Relaxed structures: amorphous Ge43Sb20Sn6S31

A learned potential made each cell by melting and quenching, and DFT then relaxed it at 0 K.

A cell of the glass, with its volume free (43 Ge, 31 S, 20 Sb and 6 Sn atoms), relaxed in r2SCAN+rVV10:
100
Lattice="13.6196 0 0 0 13.6196 0 0 0 13.6196" pbc="T T T"
Sb 7.449 11.125 0.041
Ge 2.826 10.15 0.396
Ge 3.842 0.74 0.483
Sn 11.802 2.716 0.61
S 9.763 12.265 0.694
S 13.301 11.3 0.854
S 0.992 4.607 1.157
Ge 0.328 6.861 1.178
Sb 8.076 3.884 1.338
S 9.423 1.822 1.438
Ge 3.207 4.97 1.389
Ge 0.7 13.182 1.405
Ge 3.802 2.659 1.982
S 4.402 12.723 1.973
S 13.009 1.14 2.233
Sb 9.384 7.535 2.303
Sb 6.459 7.31 2.377
S 2.97 9.006 2.497
Sb 6.779 10.181 2.826
S 5.8 2.395 2.958
S 11.697 4.257 3.072
Ge 2.425 12.673 3.106
Sb 9.625 10.195 3.379
Ge 9.453 4.213 3.72
Ge 3.222 5.859 3.726
Ge 2.025 2.557 3.791
Sb 12.523 7.74 3.821
Ge 2.304 10.41 4.119
Ge 13.223 3.166 4.456
Ge 10.88 12.904 4.507
S 13.15 12.189 4.581
S 8.153 0.453 4.728
Ge 5.743 0.727 4.698
S 2.472 0.559 4.815
Ge 4.831 7.473 4.77
Ge 13.571 10.007 4.768
Ge 9.123 6.321 4.941
Ge 1.134 6.584 4.945
S 3.376 3.985 5.003
Ge 8.634 2.536 5.396
Sb 6.038 11.111 5.483
Ge 11.809 1.427 5.592
S 0.073 4.808 5.99
Ge 10.945 7.565 6.014
Ge 9.568 9.658 6
Ge 3.756 9.785 6.036
Sb 6.818 6.472 6.294
Sb 6.254 2.692 6.597
Ge 7.288 9.103 6.678
S 10.39 2.712 6.822
Ge 10.206 11.954 6.793
Sb 2.849 7.358 6.964
S 0.021 9.691 7.082
Sn 1.098 12.325 7.094
S 13.234 1.032 7.316
Sn 4.294 4.558 7.777
S 2.877 2.379 7.931
S 3.491 11.18 7.992
Ge 11.878 10.778 8.188
Sb 11.937 6.399 8.311
S 6.779 12.764 8.273
Sn 0.54 3.242 8.449
Sb 9.274 5.247 8.569
Ge 9.171 13.409 8.624
Ge 6.038 1.299 8.89
Ge 6.909 9.237 9.117
Ge 1.69 6.13 9.234
S 4.938 8.126 9.548
Ge 12.049 0.405 9.595
S 13.27 11.932 9.582
Sb 10.878 8.699 9.725
Ge 8.447 7.485 9.846
Sn 3.456 0.901 10.017
Sb 3.612 10.061 10.242
S 0.443 1.358 10.343
S 5.516 4.359 10.256
S 7.712 1.825 10.362
S 9.493 11.896 10.425
Sb 1.149 8.465 10.495
Sn 7.014 11.538 10.564
Sb 10.248 3.608 10.795
Ge 3.468 5.135 10.904
Sb 12.817 4.939 11.01
S 2.806 3.052 11.647
Ge 6.463 2.862 12.043
Ge 7.977 7.079 12.238
Ge 0.543 2.768 12.256
S 11.631 0.621 12.463
S 5.379 0.72 12.483
Sb 11.567 9.073 12.492
Ge 9.248 0.505 12.932
Ge 9.329 5.103 12.893
Ge 11.636 11.902 12.853
Ge 3.663 6.351 13.039
Ge 1.832 7.992 13.06
S 5.117 9.641 13.079
S 1.858 0.188 13.161
Sb 11.759 6.27 13.269
Ge 5.778 7.503 13.376
Ge 9.052 8.913 13.44

A cell of the glass, with its volume free (43 Ge, 31 S, 20 Sb and 6 Sn atoms), relaxed in r2SCAN+rVV10:
100
Lattice="13.7195 0 0 0 13.7195 0 0 0 13.7195" pbc="T T T"
Sb 10.563 8.149 0.254
S 0.61 8.589 0.253
Ge 0.241 4.25 0.521
S 6.729 8.709 0.544
S 1.443 2.277 0.593
Ge 2.87 7.937 0.744
Sb 11.194 2.374 0.775
Ge 8.702 1.323 1.088
Sn 0.966 11.283 1.212
Ge 4.556 0.079 1.301
Sb 9.918 5.253 1.264
Ge 9.466 12.749 1.424
S 5.756 11.831 1.508
S 1.882 5.792 1.618
Ge 3.842 4.703 1.819
Sb 12.032 13.473 1.781
Ge 8.539 9.073 1.881
Ge 13.097 7.992 2.154
Sb 7.442 4.393 2.293
S 12.071 10.115 2.387
S 4.966 6.55 2.551
S 2.647 13.127 2.557
S 2.883 9.386 2.713
Sb 1.375 1.483 2.947
Sn 12.238 5.399 3.007
Ge 7.662 1.983 3.161
Ge 8.552 11.334 3.216
Ge 5.386 1.151 3.447
Ge 3.641 2.877 3.51
Sn 5.32 9.691 3.738
Ge 8.463 7.538 3.84
Ge 1.115 8.458 3.873
Ge 11.204 0.533 4.231
Ge 10.835 10.82 4.249
S 10.71 7.329 4.29
S 12.231 2.545 4.634
Ge 7.544 5.456 4.696
Ge 5.141 6.08 4.765
Ge 8.881 0.963 4.977
S 0.367 10.216 5.051
S 1.396 6.703 5.216
S 11.86 12.468 5.481
S 4.561 8.037 5.644
Ge 5.301 13.632 5.637
S 8.171 8.965 5.72
Ge 4.245 11.37 5.686
Sb 7.762 12.408 5.724
Sb 3.476 4.293 5.771
Ge 10.459 8.994 5.899
Ge 1.903 10.883 6.541
Ge 9.06 4.683 6.573
S 1.142 0.886 6.675
S 5.601 3.443 6.696
S 11.358 5.148 6.731
Sb 13.203 2.92 6.897
Ge 8.959 2.28 7.039
Ge 0.355 7.743 7.11
S 5.388 10.75 7.565
Ge 5.038 1.401 7.719
Sn 6.224 8.344 7.681
Ge 0.536 12.666 7.757
S 2.05 9.137 7.997
Ge 11.1 1.883 8.245
S 8.567 6.028 8.348
Sb 11.53 8.903 8.362
Sb 2.523 2.372 8.601
Ge 10.821 6.327 8.614
S 0.851 5.984 8.695
Ge 7.301 1.759 8.784
Sn 3.428 6.393 8.761
Sb 11.717 13.033 8.829
Sb 8.169 13.02 9.268
S 2.158 12.686 9.449
S 7.719 9.914 9.661
S 4.105 4.098 10.037
Sb 5.344 12.907 10.074
Ge 10.39 3.001 10.412
Ge 9.621 8.936 10.375
Ge 2.362 10.571 10.637
Sb 7.775 3.557 10.726
S 0.079 10.066 10.7
Ge 1.786 0.828 10.842
Sb 5.495 10.118 10.932
Ge 12.952 0.133 11.068
Sb 11.355 5.411 11.059
Sn 0.382 7.037 11.145
S 3.174 7.138 11.35
Ge 8.924 13.695 11.724
S 0.978 4.402 11.935
Ge 3.179 4.94 11.882
Ge 11.025 1.316 12.046
Sb 8.976 6.834 11.967
Ge 10.571 10.239 12.262
Sb 12.896 11.553 12.438
Ge 3.833 13.716 12.408
Sb 7.039 1.532 12.676
S 2.785 11.594 12.805
Ge 8.86 11.7 13.061
Ge 6.58 10.776 13.343
S 4.657 4.334 13.444

A cell of the glass, with its volume free (43 Ge, 31 S, 20 Sb and 6 Sn atoms), relaxed in r2SCAN+rVV10:
100
Lattice="13.7 0 0 0 13.7 0 0 0 13.7" pbc="T T T"
Sb 9.703 7.336 0.278
Sb 9.813 4.52 0.606
Ge 3.371 8.181 0.805
Ge 11.392 11.455 1.111
S 9.486 1.117 1.194
Ge 4.221 4.613 1.169
S 2.095 3.799 1.323
S 5.374 8.972 1.413
Sb 12.523 4.381 1.528
Ge 8.234 12.981 1.527
S 12.362 9.583 1.944
S 12.776 13.145 1.923
S 2.224 0.228 2.081
S 1.724 8.175 2.211
Sb 5.689 13.4 2.247
S 9.496 11.426 2.504
Sb 7.356 3.978 2.836
S 4.885 5.882 2.947
Ge 1.642 2.231 3.114
Sb 9.785 7.618 3.333
Ge 0.884 12.353 3.299
Sb 9.551 2.131 3.484
Sb 12.438 6.493 3.51
Sb 12.46 2.297 3.66
Ge 6.031 1.852 3.806
Sn 6.434 10.49 3.771
Ge 3.755 2.494 4.373
Ge 2.61 8.016 4.431
S 1.94 5.516 4.716
Ge 8.666 5.616 4.781
Ge 4.128 4.84 4.858
S 4.056 10.586 4.944
S 5.972 8.241 5.154
S 0.65 8.975 5.232
Ge 12.3 4.449 5.265
Ge 3.651 12.872 5.448
Ge 9.039 0.564 5.637
Sb 8.705 11.59 5.608
Ge 0.489 13.57 5.635
S 12.133 12.666 5.971
Ge 6.782 1.32 6.089
Sb 10.682 9.184 6.137
Ge 7.295 6.871 6.375
Ge 10.302 5.087 6.527
S 3.415 1.978 6.587
Ge 0.706 4.741 6.554
Ge 1.13 2.136 6.878
Ge 5.05 9.592 6.873
Ge 5.421 5.29 6.973
S 1.884 12.297 7.066
Ge 5.505 13.219 7.099
Ge 12.475 10.85 7.374
Ge 6.695 3.262 7.545
Ge 1.073 9.238 7.463
S 3.361 8.006 7.571
Sb 10.563 1.549 7.677
Ge 11.233 7.051 7.76
Ge 0.08 6.732 8.016
Ge 9.027 3.719 8.119
Sb 8.595 8.51 8.136
Sb 7.374 11.596 8.126
Sb 3.485 4.727 8.754
Ge 9.208 13.374 9.033
Ge 4.515 0.366 9.173
S 1.387 1.663 9.163
Ge 11.206 11.893 9.318
Ge 2.167 13.091 9.388
S 13.609 5.033 9.599
Ge 3.733 7.249 9.761
Sb 5.467 2.825 9.901
Ge 6.261 7.791 9.87
Ge 12.87 1.731 10.205
Ge 9.056 5.088 10.228
Sb 10.447 7.353 10.388
S 0.183 9.347 10.391
S 12.824 13.085 10.45
S 5.564 12.437 10.581
S 8.421 1.032 10.761
S 6.881 5.704 10.872
S 10.67 10.644 11.198
Ge 12.285 5.601 11.338
Ge 1.687 7.938 11.314
Sb 10.62 3.51 11.77
S 6.656 9.041 11.832
Ge 6.883 13.61 11.952
Ge 12.838 10.368 12.212
Sn 2.247 3.112 12.341
Sn 10.723 12.959 12.456
S 3.461 0.833 12.585
S 0.031 1.846 12.571
S 2.693 9.554 12.81
Sn 5.121 10.739 13.092
S 8.074 12.023 13.124
S 3.846 6.301 13.295
Sb 0.277 6.434 13.258
Sn 6.692 6.987 13.405
Sn 0.912 13.222 13.534
Ge 5.433 1.098 13.611
Sb 6.34 3.556 13.696
Ge 12.177 8.397 13.679

A cell of the glass, with its volume free (43 Ge, 31 S, 20 Sb and 6 Sn atoms), relaxed in r2SCAN+rVV10:
100
Lattice="13.5676 0 0 0 13.5676 0 0 0 13.5676" pbc="T T T"
Sb 9.068 2.244 0.054
S 2.517 9.3 0.193
Ge 1.502 13.057 0.248
Sb 11.7 4.866 0.415
Ge 0.527 10.668 0.425
Sb 10.642 7.547 0.515
Sb 1.503 5.675 0.719
Sb 4.691 10.666 0.738
S 7.221 11.942 0.984
S 11.696 12.66 1.072
Ge 6.564 7.123 1.213
Ge 1.722 3.114 1.469
Sb 9.219 10.71 1.84
Sb 5.666 4.61 1.86
Ge 10.078 3.531 2.14
Ge 8.687 7.135 2.332
Sb 4.227 2.001 2.363
S 2.206 13.368 2.441
Sb 5.133 8.775 2.845
S 0.741 10.366 2.833
Ge 11.704 13.358 3.227
Sb 5.793 12.986 3.343
S 7.971 0.676 3.432
Ge 11.684 2.214 3.429
Sb 1.921 6.847 3.353
S 11.585 8.183 3.423
Ge 0.424 2.91 3.523
Ge 0.439 12.478 3.626
Ge 9.221 5.193 3.737
Sb 7.796 9.176 3.843
Ge 4.264 5.612 3.986
Sb 9.404 12.384 4.252
Ge 0.154 5.133 4.513
Ge 11.439 6.157 4.477
Ge 13.351 9.039 4.675
Ge 1.959 1.629 5.118
S 3.222 3.904 5.148
S 3.836 10.504 5.106
S 10.883 2.614 5.514
S 6.488 2.969 5.623
S 11.901 10.702 5.598
S 5.02 0.064 5.683
S 1.195 12.716 5.695
Ge 7.798 4.828 5.792
Sb 5.975 6.858 5.781
Sn 2.704 8.674 6.376
S 11.283 6.89 6.634
Sn 7.487 0.407 6.696
Sn 10 9.144 6.713
Ge 12.185 1.135 6.786
Ge 4.615 3.426 6.891
Ge 0.285 4.598 6.949
Ge 4.65 11.649 6.877
S 6.934 11.159 7.004
S 0.771 2.334 7.095
Ge 13.076 11.872 7.324
Ge 4.48 5.743 7.71
S 1.204 10.165 7.922
Ge 8.901 4.628 8.042
Ge 11.479 4.51 8.055
Ge 1.967 6.108 8.05
Sn 3.706 1.203 8.202
S 9.749 12.957 8.293
S 4.263 8.859 8.468
Sb 7.95 7.172 8.71
Sn 13.498 8.02 8.718
S 11.738 2.191 8.874
S 6.267 1.007 9.002
Ge 7.041 9.995 9.008
S 11.04 9.707 9.053
Ge 7.823 2.7 9.388
Sb 3.524 10.97 9.551
Ge 9.288 11.114 9.581
Ge 9.899 1.158 9.763
Ge 5.744 6.074 9.775
S 11.892 5.54 10.117
S 2.239 5.126 10.191
Ge 2.818 2.85 10.363
S 5.841 11.078 10.655
S 13.113 12.221 10.933
Ge 6.572 4.119 11.005
S 0.624 8.18 11.215
S 0.636 2.396 11.255
Sb 8.908 7.892 11.419
Ge 2.778 8.965 11.438
Ge 11.248 13.369 11.391
Ge 0.229 4.902 11.527
Ge 10.331 4.052 11.605
Ge 4.534 7.143 11.687
Sn 12.146 9.954 11.837
S 9.705 11.694 11.777
Ge 4.508 3.3 12.098
S 3.359 13.372 12.511
Sb 8.226 5.443 12.712
Sb 6.372 8.798 12.692
Sb 7.275 0.114 12.75
Ge 4.866 1.271 13.449
Ge 4.029 5.346 13.419
Ge 11.513 1.047 13.474
Ge 0.427 1.721 13.46

A cell of the glass, with its volume free (43 Ge, 31 S, 20 Sb and 6 Sn atoms), relaxed in r2SCAN+rVV10:
100
Lattice="13.7242 0 0 0 13.7242 0 0 0 13.7242" pbc="T T T"
Ge 0.133 7.673 0.147
Ge 4.608 0.621 0.165
Ge 13.591 10.159 0.172
Ge 1.788 3.56 0.436
Ge 3.523 10.262 0.532
Sb 3.666 5.474 0.707
S 7.908 12.532 0.844
S 11.146 5.552 1.613
Ge 12.025 2.068 1.798
Sn 6.448 4.466 1.84
Sb 5.099 8.536 1.827
Ge 9.779 11.68 1.834
Sb 1.53 11.397 1.876
S 8.042 2.293 2.074
S 0.602 7.108 2.357
S 12.578 13.675 2.381
Sb 8.755 9.319 2.693
Sb 5.402 0.492 2.828
Sb 0.57 3.134 2.803
S 12.083 9.623 2.892
Ge 12.925 5.43 2.98
Ge 10.008 2.729 3.149
Ge 8.21 6.375 3.159
Sb 6.318 10.597 3.422
Sn 2.645 5.787 3.467
S 4.954 2.812 3.613
Ge 10.822 13.054 3.609
S 3.628 8.179 3.755
Sb 0.559 9.634 3.997
S 3.174 13.628 4.173
Ge 9.692 4.779 4.517
S 9.951 1.092 4.71
Ge 10.65 9.436 4.689
S 6.898 6.782 5.027
Ge 11.968 5.51 5.23
Ge 11.493 11.606 5.448
S 0.018 11.599 5.544
Sb 13.469 1.509 5.694
Ge 6.192 2.423 5.69
Sn 5.482 8.853 5.7
Ge 4.258 12.286 5.875
Ge 8.259 12.328 5.892
S 6.188 0.055 5.952
Ge 2.414 1.314 5.971
Ge 11.494 7.706 6.213
S 3.797 5.045 6.303
S 1.565 7.533 6.453
Ge 13.482 4.076 6.581
Sb 8.545 3.678 6.677
Ge 4.092 2.894 6.948
S 7.897 10.254 7.017
Ge 1.767 5.445 7.278
S 2.93 13.423 7.496
Sb 7.379 6.087 7.573
Sb 13.502 8.838 7.696
Ge 11.066 12.538 7.665
S 9.026 13.485 7.763
Ge 9.731 7.373 7.874
Sb 12.813 0.647 8.358
Sb 12.133 3.683 8.882
S 11.245 10.74 9.02
Ge 11.312 6.187 9.311
Sb 8.926 9.813 9.255
Sb 5.895 12.956 9.297
Ge 4.114 2.628 9.46
Sn 1.216 12.876 9.571
Sn 9.093 2.375 9.705
S 13.112 7.501 9.777
Sb 2.049 5.957 9.949
Sb 3.91 9.942 9.983
Ge 6.348 1.726 10.055
S 4.295 4.787 10.117
S 7.905 5.038 10.15
Ge 0.611 3.746 10.427
Ge 2.049 1.685 10.454
Ge 8.028 12.019 10.586
S 6.097 9.191 10.77
S 4.092 12.236 11.021
S 9.518 13.631 11.138
Sn 10.071 5.829 11.634
Ge 6.211 5.78 11.666
S 0.717 10.342 11.788
Sb 12.55 13.526 12.056
S 10.007 3.308 12.243
Ge 2.661 9.214 12.204
S 10.447 9.721 12.411
Ge 6.963 10.71 12.39
Ge 6.427 1.665 12.55
Ge 13.587 4.098 12.725
Ge 2.163 6.846 12.651
Ge 2.441 1.49 12.918
Ge 11.953 2.274 13.033
S 6.779 3.863 13.067
S 8.328 6.896 13.104
Ge 4.97 11.943 13.193
Ge 12.123 6.031 13.346
Sb 8.84 0.898 13.549
Ge 8.564 9.133 13.586
S 0.748 0.168 13.652
Ge 11.449 11.399 13.671

A cell of the glass, with its volume free (43 Ge, 31 S, 20 Sb and 6 Sn atoms), relaxed in r2SCAN+rVV10:
100
Lattice="13.7274 0 0 0 13.7274 0 0 0 13.7274" pbc="T T T"
S 4.444 1.401 0.061
Sb 4.705 6.116 0.273
S 10.258 3.334 0.547
Ge 11.594 9.014 0.464
Ge 10.876 12.95 0.517
Sb 8.452 6.652 0.815
Sb 3.144 3.34 0.929
Ge 8.084 3.949 0.886
Sb 1.093 12.773 0.995
Ge 2.861 7.944 1.092
S 13.081 2.579 1.219
S 6.402 9.377 1.229
Sb 9.674 10.614 1.537
Ge 4.25 9.925 1.585
Ge 11.034 1.441 1.651
Ge 1.333 1.58 1.874
Ge 12.081 4.771 2.083
S 8.3 0.86 2.299
S 0.992 5.175 2.404
Ge 13.024 8.436 2.376
Sb 6.353 2.958 2.777
S 4.77 0.08 3.066
Ge 1.482 7.375 3.12
Sb 13.677 11.035 3.135
Sn 7.024 12.383 3.109
S 5.985 5.473 3.332
Sb 9.184 8.166 3.331
Sb 11.099 12.092 3.577
S 11.486 7.41 3.728
Ge 11.134 1.904 4.115
S 11.107 4.156 4.141
Ge 2.04 4.296 4.246
Sb 4.875 10.348 4.169
Ge 1.635 1.779 4.302
Ge 8.79 1.138 4.511
Ge 4.172 5.557 4.667
Ge 3.606 0.317 4.939
S 7.429 2.87 5.017
Sn 8.222 5.785 5.247
Ge 4.541 7.934 5.349
S 8.096 12.961 5.405
Ge 13.193 1.566 5.484
Ge 3.111 11.705 5.612
Ge 0.695 11.341 5.723
S 0.794 5.358 5.861
Sb 10.706 10.545 5.916
Sb 13.153 9.087 6.307
S 6.457 7.419 6.466
S 4.887 1.156 6.573
S 4.629 4.565 6.596
Ge 13.592 3.561 6.911
S 10.064 7.466 6.948
Ge 13.488 13.336 6.924
S 3.09 8.197 7.073
Sn 8.142 9.253 7.288
S 4.18 11.59 7.6
S 8.374 4.697 7.765
S 1.602 2.856 8.149
Sn 2.889 5.654 8.068
Sb 11.305 12.486 8.185
Ge 3.972 0.024 8.271
S 10.891 2.147 8.253
Ge 1.562 0.599 8.401
Ge 11.797 4.224 8.51
Ge 10.006 5.988 8.63
Ge 12.773 10.327 8.635
Sb 7.727 1.152 8.906
Sn 4.632 8.983 9.092
Ge 6.664 3.885 9.15
S 1.116 10.957 9.335
Sb 0.197 7.028 9.618
Ge 8.314 11.128 9.817
S 4.804 6.511 9.864
S 8.109 8.67 9.983
Ge 2.045 9 9.975
Ge 5.56 0.26 10.174
Ge 11.29 1.887 10.512
Ge 12.182 8.871 10.458
S 1.26 0.495 10.626
Ge 10.05 7.603 10.606
Ge 12.784 13.557 10.587
S 12.272 3.939 10.715
S 3.579 3.512 10.899
S 7.718 4.898 11.036
Ge 8.948 1.498 11.213
Sb 6.012 11.614 11.394
S 9.874 11.327 11.492
Ge 3.614 5.754 11.631
Ge 5.191 2.097 11.825
Sn 1.257 3.102 12.242
Sb 1.027 6.106 12.175
Ge 7.444 3.12 12.321
Ge 12.983 10.084 12.5
Ge 9.159 13.207 12.536
Sb 1.84 9.292 12.689
Ge 12.878 12.552 12.854
Sb 10.854 6.679 13.057
Ge 6.529 7.977 13.081
S 7.076 12.741 13.315
Sb 3.46 11.713 13.399
